Relaxed structures from a DFT study of interstitial H next to interstitial O in Al2O3 (R-3c)

They can include metastable forms and reference structures, such as a clean host or a free molecule. Learned potentials proposed many of the starting structures, and made any amorphous part.

A periodic cell (Al76HO115, charge +1), relaxed in HSE06:
192
Lattice="4.7529 10.9763 -4.3267 7.1293 -9.6043 -4.3267 -11.8822 -1.372 -4.3267" pbc="T T T"
O -0.727 -1.479 -11.915
O 1.648 0.114 -11.908
O -0.92 1.37 -11.892
Al 0.002 -0.01 -11.061
Al -0.002 -2.75 -10.582
Al -2.381 1.37 -10.576
Al 2.383 1.365 -10.574
O 0.721 -1.269 -9.755
O -1.639 -5.364 -9.725
O -3.828 -4.108 -9.727
O 0.922 -4.119 -9.741
O -1.646 -2.851 -9.732
O 3.105 -2.862 -9.748
O -4.026 -1.257 -9.735
O 5.486 -1.258 -9.741
O -1.456 -0.003 -9.737
O 3.307 -0.011 -9.749
O -4.027 1.258 -9.736
O 0.73 1.255 -9.738
O 5.484 1.257 -9.739
O 3.097 2.844 -9.716
O -1.658 2.865 -9.746
O -3.839 4.117 -9.737
O 0.916 4.108 -9.723
O -1.66 5.385 -9.737
Al -4.755 -5.464 -8.871
Al 0.008 -5.486 -8.889
Al -2.377 -1.372 -8.898
Al 2.376 -1.391 -8.925
Al 7.135 -1.354 -8.893
Al -4.757 2.741 -8.897
Al -0.016 2.733 -8.924
Al 4.756 2.733 -8.892
Al -2.383 6.869 -8.9
Al -2.376 -4.117 -8.409
Al 2.379 -4.131 -8.421
Al -4.757 -0.002 -8.415
Al -0.003 -0.001 -8.425
Al 4.763 -0.019 -8.428
Al 9.508 0.002 -8.414
Al -2.393 4.132 -8.426
Al 2.369 4.105 -8.398
Al -4.752 8.234 -8.418
Al -4.754 -8.223 -8.347
O 1.689 -0.17 -7.652
O -0.921 -9.605 -7.571
O -3.102 -8.345 -7.555
O -0.73 -6.755 -7.561
O -5.483 -6.74 -7.55
O -3.299 -5.481 -7.553
O 1.455 -5.499 -7.575
O -5.488 -4.225 -7.57
O -0.729 -4.242 -7.571
O 4.033 -4.234 -7.573
O 1.658 -2.664 -7.586
O -3.103 -2.632 -7.569
O 6.411 -2.625 -7.57
O -5.678 -1.374 -7.575
O -0.909 -1.37 -7.555
O 3.849 -1.391 -7.577
O 8.589 -1.361 -7.57
O -3.103 -0.117 -7.572
O 6.406 -0.11 -7.575
O -5.478 1.484 -7.571
O -0.766 1.523 -7.617
O 4.04 1.467 -7.582
O 8.784 1.486 -7.579
O 6.205 2.738 -7.568
O -3.304 2.752 -7.58
O -5.481 4.007 -7.573
O 4.015 3.984 -7.556
O 8.777 4.002 -7.573
O -0.735 4.059 -7.591
O -7.858 5.606 -7.572
O -3.109 5.609 -7.578
O 1.644 5.605 -7.575
O -5.676 6.863 -7.583
O -0.929 6.882 -7.578
O -3.107 8.128 -7.582
O 1.436 2.725 -7.531
Al 2.416 1.308 -6.802
Al -2.386 1.375 -6.762
Al -7.139 -6.858 -6.731
Al -2.378 -6.858 -6.716
Al 2.373 -6.862 -6.726
Al 0.009 -2.785 -6.749
Al 4.772 -2.753 -6.732
Al -4.762 -2.745 -6.734
Al 9.506 -2.73 -6.727
Al -7.114 1.384 -6.714
Al 7.131 1.372 -6.733
Al -4.755 5.493 -6.737
Al 4.755 5.464 -6.717
Al 0.003 5.557 -6.73
Al -2.374 9.605 -6.736
Al -7.13 -1.371 -6.25
Al -2.391 -1.393 -6.259
Al 2.411 -1.414 -6.278
Al -4.755 2.754 -6.257
Al -0.068 2.905 -6.322
Al -2.383 6.868 -6.257
Al 2.376 -9.599 -6.25
Al -4.76 -5.488 -6.237
Al -0.006 -5.521 -6.247
Al 4.742 -5.481 -6.248
Al 7.133 -1.369 -6.249
Al 4.746 2.735 -6.24
Al -9.475 2.769 -6.222
Al 2.383 6.863 -6.246
Al 7.125 6.856 -6.249
O 0.797 0.804 -5.809
O 3.111 -8.121 -5.411
O 0.922 -6.879 -5.405
O 5.681 -6.834 -5.384
O -1.655 -5.614 -5.4
O 3.105 -5.61 -5.409
O 7.878 -5.569 -5.352
O 0.727 -4.072 -5.397
O -8.782 -3.999 -5.418
O -4.035 -4.004 -5.406
O 5.489 -4.008 -5.407
O -1.453 -2.764 -5.405
O 3.309 -2.765 -5.412
O -6.215 -2.74 -5.415
O 0.767 -1.644 -5.426
O -8.795 -1.473 -5.431
O -4.032 -1.488 -5.412
O 5.483 -1.488 -5.41
O -6.405 0.11 -5.406
O -1.671 0.088 -5.375
O 3.101 0.109 -5.41
O -8.573 1.381 -5.387
O -3.845 1.364 -5.42
O 5.669 1.369 -5.407
O -6.397 2.634 -5.405
O -1.683 2.648 -5.432
O 3.076 2.608 -5.394
O -4.026 4.23 -5.411
O 5.473 4.219 -5.403
O 0.727 4.324 -5.421
O -1.46 5.506 -5.407
O 3.298 5.49 -5.401
O 5.478 6.745 -5.408
O 0.73 6.791 -5.415
O 3.109 8.354 -5.416
O 0.932 9.618 -5.41
O 0.757 1.942 -4.963
Al 4.754 -8.226 -4.564
Al -2.393 -4.131 -4.569
Al 2.387 -4.138 -4.569
Al -0.044 -0.304 -4.624
Al -9.499 0.007 -4.558
Al -4.771 -0.013 -4.57
Al 4.756 -0.009 -4.576
Al -2.382 4.136 -4.565
Al 2.373 4.142 -4.555
Al 4.753 8.229 -4.568
Al 2.374 -6.871 -4.082
Al 0.009 -2.864 -4.087
Al -4.753 -2.738 -4.093
Al 4.748 -2.747 -4.09
Al -7.128 1.373 -4.078
Al -2.465 1.381 -4.124
Al 0.007 5.514 -4.088
Al 4.755 5.493 -4.08
Al 2.428 1.421 -4.01
H -0.183 1.709 -4.009
O -3.101 -2.855 -3.252
O -0.722 -1.297 -3.25
O 4.012 -1.255 -3.257
O 1.401 0.02 -3.296
O 1.648 -5.389 -3.238
O -0.929 -4.151 -3.232
O 3.829 -4.119 -3.249
O 1.647 -2.871 -3.245
O -5.478 -1.258 -3.248
O -3.297 0.001 -3.248
O -5.476 1.258 -3.247
O 4.041 1.267 -3.227
O -0.777 1.359 -3.235
O -3.11 2.861 -3.248
O -0.903 4.122 -3.238
O 3.841 4.122 -3.239
O 1.653 5.397 -3.237
O 1.677 2.905 -3.136
Al -2.386 -1.378 -2.403
Al 2.374 -1.38 -2.415
Al 0.025 2.859 -2.262
Al 0.028 -0.004 -1.896
O 0.925 -1.373 -1.096
O -1.632 -0.087 -1.116
O 0.724 1.498 -1.076

A periodic cell (Al76HO115, charge -1), relaxed in HSE06:
192
Lattice="4.7529 10.9763 -4.3267 7.1293 -9.6043 -4.3267 -11.8822 -1.372 -4.3267" pbc="T T T"
O -0.726 -1.49 -11.913
O 1.647 0.116 -11.885
O -0.92 1.371 -11.866
Al -0.011 -0.026 -10.98
Al -0.001 -2.756 -10.593
Al -2.38 1.369 -10.567
Al 2.381 1.356 -10.565
O 0.931 -4.132 -9.751
O 3.137 -2.899 -9.777
O 0.74 -1.308 -9.791
O 5.513 -1.277 -9.755
O -1.477 -0.014 -9.776
O 3.356 -0.033 -9.805
O -1.678 2.909 -9.796
O -1.636 -5.358 -9.718
O -3.827 -4.102 -9.722
O -1.644 -2.853 -9.73
O -4.029 -1.252 -9.73
O -4.041 1.263 -9.733
O 0.744 1.251 -9.684
O 5.497 1.252 -9.738
O 3.109 2.845 -9.725
O -3.855 4.13 -9.741
O 0.917 4.121 -9.736
O -1.661 5.399 -9.742
Al 2.397 -1.438 -9.035
Al -4.751 -5.463 -8.863
Al 0.01 -5.483 -8.886
Al 7.149 -1.377 -8.894
Al -2.343 -1.341 -8.901
Al -4.77 2.75 -8.899
Al 4.76 2.725 -8.89
Al -0.05 2.763 -8.92
Al -2.386 6.866 -8.903
Al 2.397 -4.157 -8.424
Al -2.371 -4.1 -8.408
Al -4.764 -0.008 -8.416
Al 4.767 -0.04 -8.432
Al 9.514 0.013 -8.417
Al -2.382 4.119 -8.423
Al 2.368 4.107 -8.406
Al -4.762 8.243 -8.423
Al -4.759 -8.228 -8.329
Al 0.097 0.103 -8.165
O 1.918 -0.278 -7.808
O -0.983 1.603 -7.795
O -0.915 -9.603 -7.574
O -0.727 -6.748 -7.559
O -3.29 -5.467 -7.552
O 1.457 -5.509 -7.575
O 4.046 -4.252 -7.575
O -5.484 -4.212 -7.57
O -0.722 -4.234 -7.573
O 1.676 -2.706 -7.6
O -3.093 -2.622 -7.567
O 6.441 -2.642 -7.565
O 3.94 -1.452 -7.592
O -5.686 -1.371 -7.572
O -0.893 -1.359 -7.559
O 8.595 -1.357 -7.569
O -3.122 -0.12 -7.564
O 6.411 -0.115 -7.574
O -5.492 1.48 -7.573
O 4.034 1.462 -7.586
O 8.764 1.491 -7.582
O 1.452 2.745 -7.581
O 6.197 2.741 -7.571
O -3.35 2.774 -7.577
O -5.498 4.01 -7.578
O -0.731 4.027 -7.588
O 4.012 3.989 -7.558
O 8.76 4.005 -7.571
O -7.86 5.604 -7.573
O -3.101 5.597 -7.587
O 1.655 5.601 -7.577
O -5.665 6.849 -7.601
O -0.911 6.852 -7.575
O -3.097 8.113 -7.595
O -3.102 -8.341 -7.537
O -5.479 -6.721 -7.545
Al 2.36 1.256 -6.856
Al -2.431 1.397 -6.757
Al -4.748 5.482 -6.752
Al -7.147 -6.851 -6.738
Al -2.376 -6.854 -6.715
Al 2.378 -6.871 -6.726
Al 0.03 -2.774 -6.747
Al 4.805 -2.779 -6.734
Al -4.75 -2.732 -6.733
Al 9.506 -2.724 -6.727
Al -7.125 1.383 -6.716
Al 7.122 1.377 -6.734
Al 0.012 5.463 -6.726
Al 4.748 5.48 -6.73
Al -2.366 9.598 -6.749
O 0.601 0.755 -6.481
Al 2.447 -1.432 -6.358
Al -7.13 -1.371 -6.252
Al -2.374 -1.372 -6.25
Al 0.016 2.64 -6.269
Al -4.765 2.75 -6.254
Al -2.342 6.845 -6.271
Al 2.377 6.859 -6.252
Al 7.117 6.868 -6.256
Al 2.386 -9.612 -6.248
Al -4.761 -5.478 -6.236
Al 0.001 -5.506 -6.244
Al 4.742 -5.49 -6.241
Al 7.135 -1.359 -6.245
Al 4.704 2.731 -6.239
Al -9.477 2.775 -6.197
O 3.111 -8.12 -5.413
O 0.92 -6.875 -5.404
O -1.647 -5.608 -5.402
O 3.096 -5.602 -5.408
O -8.784 -3.994 -5.425
O -4.023 -4 -5.406
O 0.724 -4.041 -5.407
O 5.493 -4.003 -5.403
O 3.317 -2.765 -5.42
O -6.209 -2.741 -5.414
O -1.448 -2.748 -5.413
O 0.794 -1.587 -5.45
O -8.782 -1.471 -5.412
O -4.025 -1.486 -5.41
O 5.484 -1.479 -5.4
O -6.399 0.11 -5.409
O -1.664 0.117 -5.39
O 3.034 0.113 -5.436
O -8.562 1.385 -5.365
O -3.848 1.372 -5.411
O 5.646 1.368 -5.41
O -6.399 2.635 -5.401
O -1.667 2.62 -5.421
O 3.033 2.604 -5.384
O -4.019 4.216 -5.41
O 0.734 4.247 -5.415
O 5.461 4.218 -5.411
O -1.448 5.48 -5.402
O 3.294 5.486 -5.405
O 0.738 6.753 -5.412
O 5.471 6.751 -5.415
O 3.107 8.341 -5.42
O 0.927 9.599 -5.414
O 5.668 -6.799 -5.318
O 7.876 -5.562 -5.331
Al 0.118 -0.015 -4.905
O 0.673 1.807 -4.697
Al 4.758 -8.23 -4.554
Al -2.371 -4.117 -4.566
Al 2.37 -4.117 -4.573
Al -4.756 -0.005 -4.569
Al 4.712 0 -4.583
Al -2.361 4.101 -4.567
Al 4.752 8.249 -4.577
Al -9.508 0.005 -4.548
Al 2.364 4.129 -4.537
Al 2.37 -6.866 -4.083
Al -4.748 -2.751 -4.087
Al -0.005 -2.735 -4.087
Al 4.746 -2.736 -4.093
Al -7.129 1.372 -4.076
Al -2.386 1.361 -4.068
Al 0.017 5.481 -4.091
Al 4.745 5.498 -4.09
Al 2.372 1.442 -3.983
H 0.007 1.894 -3.975
O 3.826 -4.111 -3.254
O -3.099 -2.856 -3.251
O 1.644 -2.859 -3.251
O -5.478 -1.266 -3.256
O -0.727 -1.241 -3.272
O 4.009 -1.25 -3.259
O 1.448 0.004 -3.262
O 1.641 -5.381 -3.245
O -0.92 -4.12 -3.247
O -3.309 -0.008 -3.245
O -5.481 1.255 -3.243
O 4.025 1.269 -3.234
O -3.113 2.859 -3.242
O -0.898 4.115 -3.217
O 3.854 4.132 -3.235
O 1.659 5.405 -3.233
O 1.721 2.938 -3.057
O -0.866 1.365 -3.029
Al -2.36 -1.372 -2.413
Al 2.357 -1.364 -2.413
Al 0.009 2.828 -2.231
Al -0.018 0.021 -1.98
O 0.916 -1.357 -1.098
O -1.652 -0.117 -1.068
O 0.725 1.499 -1.04

A periodic cell (Al76HO115, charge +1), relaxed in DD-r2SCAN (32.2% exact exchange):
192
Lattice="4.7188 10.8976 -4.2966 7.0782 -9.5354 -4.2966 -11.797 -1.3622 -4.2966" pbc="T T T"
O -0.723 -1.467 -11.832
O 1.635 0.112 -11.826
O -0.913 1.36 -11.809
Al 0.002 -0.01 -10.984
Al -0.001 -2.73 -10.509
Al -2.364 1.361 -10.503
Al 2.366 1.355 -10.501
O -1.627 -5.325 -9.657
O -3.801 -4.078 -9.659
O 0.915 -4.09 -9.673
O -1.633 -2.829 -9.664
O 3.084 -2.841 -9.68
O 0.717 -1.26 -9.688
O -3.997 -1.249 -9.667
O 5.447 -1.25 -9.673
O -1.446 -0.003 -9.669
O 3.283 -0.01 -9.681
O 0.725 1.247 -9.67
O 5.445 1.249 -9.671
O -3.998 1.25 -9.668
O -1.646 2.844 -9.678
O -3.812 4.088 -9.669
O 0.909 4.079 -9.655
O -1.647 5.347 -9.669
O 3.075 2.823 -9.648
Al 2.359 -1.381 -8.862
Al -0.016 2.714 -8.86
Al -4.721 -5.425 -8.808
Al 0.008 -5.447 -8.826
Al -2.36 -1.362 -8.835
Al 7.083 -1.344 -8.83
Al -4.723 2.722 -8.834
Al 4.722 2.714 -8.829
Al -2.365 6.82 -8.837
Al -2.359 -4.088 -8.351
Al 2.362 -4.102 -8.363
Al -4.723 -0.002 -8.357
Al -0.002 -0.001 -8.367
Al 4.729 -0.019 -8.37
Al 9.44 0.002 -8.356
Al -2.376 4.103 -8.368
Al -4.718 8.175 -8.361
Al -4.719 -8.164 -8.29
Al 2.352 4.076 -8.34
O 1.678 -0.169 -7.6
O -0.76 1.511 -7.564
O -0.913 -9.536 -7.519
O -3.08 -8.284 -7.502
O -5.444 -6.692 -7.498
O -0.725 -6.707 -7.508
O 1.445 -5.46 -7.522
O -3.275 -5.441 -7.501
O -5.449 -4.193 -7.517
O -0.724 -4.211 -7.518
O 4.004 -4.203 -7.52
O -3.081 -2.614 -7.516
O 1.646 -2.646 -7.533
O 6.365 -2.607 -7.517
O -5.637 -1.364 -7.522
O -0.901 -1.359 -7.502
O 3.823 -1.381 -7.524
O 8.528 -1.351 -7.517
O -3.081 -0.115 -7.519
O 6.36 -0.108 -7.522
O -5.439 1.473 -7.518
O 4.011 1.456 -7.529
O 8.72 1.475 -7.526
O -3.28 2.733 -7.527
O 1.427 2.705 -7.478
O 6.162 2.719 -7.515
O -5.442 3.979 -7.521
O -0.73 4.03 -7.537
O 3.986 3.957 -7.503
O 8.714 3.975 -7.52
O -7.802 5.565 -7.519
O -3.087 5.568 -7.525
O 1.632 5.564 -7.522
O -5.634 6.814 -7.53
O -0.922 6.833 -7.525
O -3.085 8.071 -7.529
Al 2.398 1.298 -6.755
Al -7.088 -6.809 -6.683
Al -2.361 -6.809 -6.669
Al 2.356 -6.813 -6.678
Al 0.01 -2.765 -6.701
Al -4.727 -2.725 -6.686
Al 4.738 -2.733 -6.684
Al 9.438 -2.71 -6.679
Al -7.063 1.375 -6.667
Al -2.368 1.365 -6.713
Al 7.079 1.362 -6.685
Al 4.721 5.425 -6.669
Al -4.721 5.453 -6.69
Al 0.003 5.516 -6.683
Al -2.356 9.536 -6.688
Al -0.067 2.883 -6.277
Al 2.359 -9.53 -6.207
Al -0.006 -5.481 -6.204
Al -4.726 -5.449 -6.194
Al 4.708 -5.442 -6.205
Al -7.078 -1.361 -6.208
Al -2.374 -1.382 -6.216
Al 2.393 -1.404 -6.235
Al 7.082 -1.359 -6.206
Al -9.407 2.75 -6.179
Al -4.721 2.735 -6.214
Al 4.711 2.716 -6.197
Al -2.365 6.819 -6.214
Al 2.365 6.814 -6.203
Al 7.074 6.808 -6.206
O 0.791 0.799 -5.769
O 3.089 -8.063 -5.373
O 0.915 -6.829 -5.367
O -1.642 -5.573 -5.362
O 3.083 -5.569 -5.371
O -8.719 -3.97 -5.38
O -4.006 -3.976 -5.369
O 0.722 -4.043 -5.36
O 5.45 -3.98 -5.369
O -6.171 -2.72 -5.377
O -1.444 -2.744 -5.367
O 3.285 -2.745 -5.374
O 0.761 -1.63 -5.387
O -8.731 -1.462 -5.394
O -4.003 -1.476 -5.374
O 5.444 -1.476 -5.372
O -6.359 0.109 -5.368
O 3.078 0.108 -5.373
O -3.819 1.355 -5.382
O 5.627 1.359 -5.369
O -6.35 2.616 -5.367
O -1.67 2.63 -5.393
O 3.054 2.59 -5.356
O -3.996 4.198 -5.373
O 5.434 4.189 -5.365
O 0.722 4.293 -5.383
O -1.45 5.466 -5.369
O 3.274 5.451 -5.363
O 0.726 6.743 -5.377
O 5.439 6.698 -5.37
O 3.087 8.294 -5.378
O 0.925 9.549 -5.373
O 5.64 -6.785 -5.347
O 7.822 -5.528 -5.314
O -1.658 0.088 -5.338
O -8.512 1.372 -5.35
O 0.751 1.926 -4.93
Al -0.042 -0.298 -4.59
Al 4.719 -8.166 -4.531
Al -2.376 -4.101 -4.536
Al 2.37 -4.108 -4.536
Al -9.431 0.008 -4.526
Al -4.737 -0.012 -4.537
Al 4.722 -0.009 -4.543
Al -2.364 4.106 -4.532
Al 2.356 4.113 -4.523
Al 4.719 8.171 -4.535
Al 2.357 -6.821 -4.054
Al 0.008 -2.841 -4.059
Al -4.719 -2.718 -4.065
Al 4.714 -2.726 -4.062
Al -7.077 1.364 -4.05
Al -2.448 1.371 -4.096
Al 0.007 5.474 -4.06
Al 4.721 5.454 -4.052
Al 2.409 1.413 -3.983
H -0.187 1.702 -3.978
O 1.391 0.022 -3.273
O 1.636 -5.351 -3.215
O -0.922 -4.12 -3.21
O 3.802 -4.089 -3.226
O -3.079 -2.834 -3.229
O 1.634 -2.849 -3.222
O -0.718 -1.287 -3.228
O -5.439 -1.25 -3.225
O 3.983 -1.246 -3.234
O -3.272 0.001 -3.225
O -5.437 1.25 -3.224
O -0.772 1.349 -3.212
O 4.011 1.259 -3.205
O -3.088 2.839 -3.225
O -0.895 4.091 -3.216
O 3.814 4.093 -3.216
O 1.64 5.359 -3.214
O 1.665 2.884 -3.114
Al -2.369 -1.368 -2.386
Al 2.357 -1.369 -2.397
Al 0.026 2.838 -2.246
Al 0.026 -0.004 -1.883
O 0.918 -1.363 -1.089
O -1.621 -0.085 -1.107
O 0.719 1.486 -1.068

A periodic cell (Al76HO115, charge -1), relaxed in DD-r2SCAN (32.2% exact exchange):
192
Lattice="4.7188 10.8976 -4.2966 7.0782 -9.5354 -4.2966 -11.797 -1.3622 -4.2966" pbc="T T T"
O -0.723 -1.479 -11.828
O 1.633 0.113 -11.801
O -0.915 1.361 -11.782
Al -0.012 -0.026 -10.901
Al -0.002 -2.736 -10.517
Al 2.362 1.345 -10.49
Al -2.365 1.359 -10.492
O -3.802 -4.073 -9.653
O 0.922 -4.102 -9.681
O 3.113 -2.878 -9.708
O -1.634 -2.832 -9.66
O 0.734 -1.3 -9.72
O 5.472 -1.269 -9.685
O -4.002 -1.244 -9.661
O -1.469 -0.014 -9.704
O 3.33 -0.033 -9.735
O 5.456 1.243 -9.668
O -4.013 1.254 -9.663
O 3.085 2.823 -9.656
O -1.668 2.887 -9.726
O -3.83 4.1 -9.672
O 0.908 4.091 -9.667
O -1.651 5.36 -9.673
O -1.626 -5.321 -9.649
O 0.738 1.242 -9.615
Al 2.379 -1.428 -8.968
Al -0.052 2.742 -8.858
Al -4.719 -5.424 -8.8
Al 0.008 -5.444 -8.822
Al 7.095 -1.367 -8.83
Al -2.328 -1.332 -8.836
Al -4.737 2.73 -8.834
Al 4.723 2.705 -8.825
Al -2.37 6.816 -8.839
Al 2.378 -4.128 -8.365
Al -4.731 -0.008 -8.357
Al 4.731 -0.04 -8.373
Al 9.444 0.013 -8.357
Al -2.367 4.089 -8.363
Al -4.73 8.183 -8.364
Al -4.726 -8.169 -8.27
Al -2.356 -4.071 -8.348
Al 2.349 4.077 -8.347
Al 0.096 0.101 -8.105
O 1.904 -0.275 -7.753
O -0.976 1.592 -7.736
O -0.909 -9.534 -7.519
O -3.082 -8.282 -7.483
O -5.442 -6.674 -7.491
O -0.724 -6.701 -7.505
O 1.446 -5.47 -7.521
O -3.268 -5.429 -7.498
O -5.447 -4.182 -7.516
O -0.718 -4.203 -7.518
O 4.015 -4.221 -7.52
O 1.662 -2.687 -7.545
O -3.073 -2.605 -7.512
O 6.392 -2.625 -7.51
O -5.647 -1.362 -7.518
O -0.888 -1.35 -7.504
O 3.91 -1.442 -7.538
O 8.532 -1.348 -7.514
O -3.102 -0.119 -7.51
O 6.363 -0.114 -7.52
O -5.455 1.468 -7.518
O 4.003 1.451 -7.532
O 8.699 1.479 -7.526
O 1.439 2.723 -7.526
O 6.152 2.721 -7.516
O -3.327 2.754 -7.523
O -5.461 3.981 -7.523
O -0.728 3.999 -7.535
O 3.981 3.961 -7.504
O 8.695 3.977 -7.517
O -7.806 5.563 -7.518
O -3.081 5.556 -7.533
O 1.641 5.56 -7.522
O -5.626 6.8 -7.546
O -0.906 6.803 -7.521
O -3.077 8.055 -7.54
Al 2.34 1.245 -6.806
Al -7.097 -6.803 -6.688
Al -2.361 -6.805 -6.666
Al 2.359 -6.822 -6.677
Al 0.027 -2.754 -6.697
Al 4.768 -2.76 -6.684
Al -4.718 -2.713 -6.684
Al 9.436 -2.705 -6.677
Al -7.076 1.372 -6.667
Al -2.415 1.386 -6.707
Al 7.069 1.366 -6.684
Al -4.716 5.442 -6.703
Al 0.01 5.424 -6.677
Al 4.712 5.441 -6.681
Al -2.351 9.529 -6.7
O 0.594 0.742 -6.429
Al 2.426 -1.422 -6.311
Al 2.367 -9.543 -6.204
Al -0.001 -5.467 -6.2
Al 4.707 -5.452 -6.197
Al -4.728 -5.439 -6.192
Al -7.081 -1.361 -6.208
Al -2.359 -1.362 -6.205
Al 7.082 -1.35 -6.201
Al 0.014 2.622 -6.229
Al -4.733 2.73 -6.209
Al 4.669 2.711 -6.195
Al -9.412 2.754 -6.153
Al -2.328 6.795 -6.226
Al 2.358 6.81 -6.208
Al 7.064 6.819 -6.212
O 3.087 -8.063 -5.373
O 0.911 -6.826 -5.365
O -1.637 -5.568 -5.363
O 3.072 -5.562 -5.369
O -8.723 -3.966 -5.386
O -3.996 -3.972 -5.367
O 0.718 -4.013 -5.368
O 5.453 -3.976 -5.364
O -6.168 -2.722 -5.375
O -1.44 -2.729 -5.374
O 3.291 -2.746 -5.381
O 0.785 -1.575 -5.408
O -8.721 -1.46 -5.374
O -3.998 -1.475 -5.37
O 5.443 -1.468 -5.362
O -6.355 0.108 -5.369
O 3.01 0.112 -5.396
O -3.823 1.362 -5.372
O 5.603 1.357 -5.371
O -6.354 2.617 -5.362
O -1.656 2.601 -5.382
O -3.991 4.184 -5.37
O 0.727 4.217 -5.377
O 5.421 4.187 -5.371
O -1.44 5.44 -5.363
O 3.268 5.447 -5.366
O 0.731 6.706 -5.372
O 5.43 6.703 -5.376
O 3.084 8.281 -5.38
O 0.918 9.53 -5.374
O 5.625 -6.753 -5.28
O 7.817 -5.523 -5.292
O -1.654 0.115 -5.35
O -8.503 1.375 -5.326
O 3.011 2.586 -5.345
Al 0.115 -0.013 -4.859
O 0.668 1.803 -4.669
Al 4.722 -8.171 -4.519
Al -2.356 -4.089 -4.532
Al 2.351 -4.088 -4.539
Al -9.442 0.005 -4.513
Al -4.724 -0.005 -4.534
Al 4.677 0 -4.548
Al -2.346 4.071 -4.533
Al 2.345 4.1 -4.504
Al 4.716 8.189 -4.543
Al 2.351 -6.817 -4.054
Al -4.716 -2.732 -4.058
Al -0.007 -2.716 -4.058
Al 4.71 -2.717 -4.064
Al 0.015 5.442 -4.062
Al 4.709 5.458 -4.06
Al -2.371 1.35 -4.038
Al -7.079 1.361 -4.047
Al 2.354 1.434 -3.955
H 0.01 1.909 -3.962
O 1.628 -5.343 -3.221
O -0.914 -4.09 -3.223
O 3.797 -4.081 -3.23
O -3.079 -2.835 -3.227
O 1.63 -2.838 -3.226
O -5.441 -1.258 -3.231
O -0.725 -1.233 -3.248
O 3.977 -1.242 -3.235
O -3.287 -0.009 -3.22
O 1.435 0.006 -3.241
O -5.444 1.246 -3.218
O 3.994 1.26 -3.21
O -3.093 2.837 -3.218
O -0.892 4.083 -3.194
O 3.825 4.102 -3.21
O 1.644 5.366 -3.209
O -0.86 1.353 -3.01
O 1.707 2.915 -3.033
Al -2.345 -1.363 -2.394
Al 2.337 -1.353 -2.395
Al 0.008 2.803 -2.214
Al -0.022 0.022 -1.963
O 0.907 -1.347 -1.09
O -1.642 -0.116 -1.058
O 0.718 1.486 -1.03
